Relaxed structures from a DFT study of gaseous GaHBr2; name: dibromohydridogallium

They can include metastable forms and fragments. An ion may have rearranged or come apart. Learned potentials proposed many of the starting structures.

The neutral form of GaHBr2 (2 Br, 1 Ga and 1 H atoms, singlet), relaxed in ωB97X-D3(BJ):
4
pbc="F F F"
Ga 0.058 -0.133 -0.162
H 0.471 -1.074 -1.314
Br -0.003 2.117 -0.405
Br -0.526 -0.911 1.881

The cation of GaHBr2 (2 Br, 1 Ga and 1 H atoms, charge +1, doublet), relaxed in ωB97X-D3(BJ):
4
pbc="F F F"
Ga 0.117 -0.312 -0.387
H 0.485 -1.243 -1.531
Br 0.043 1.936 0.129
Br -0.646 -0.381 1.79

The anion of GaHBr2 (2 Br, 1 Ga and 1 H atoms, charge -1, doublet), relaxed in ωB97X-D3(BJ):
4
pbc="F F F"
Ga -0.471 -0.199 -0.378
H 0.661 -1.004 -1.188
Br 0.178 2.144 -0.368
Br -0.368 -0.942 1.935
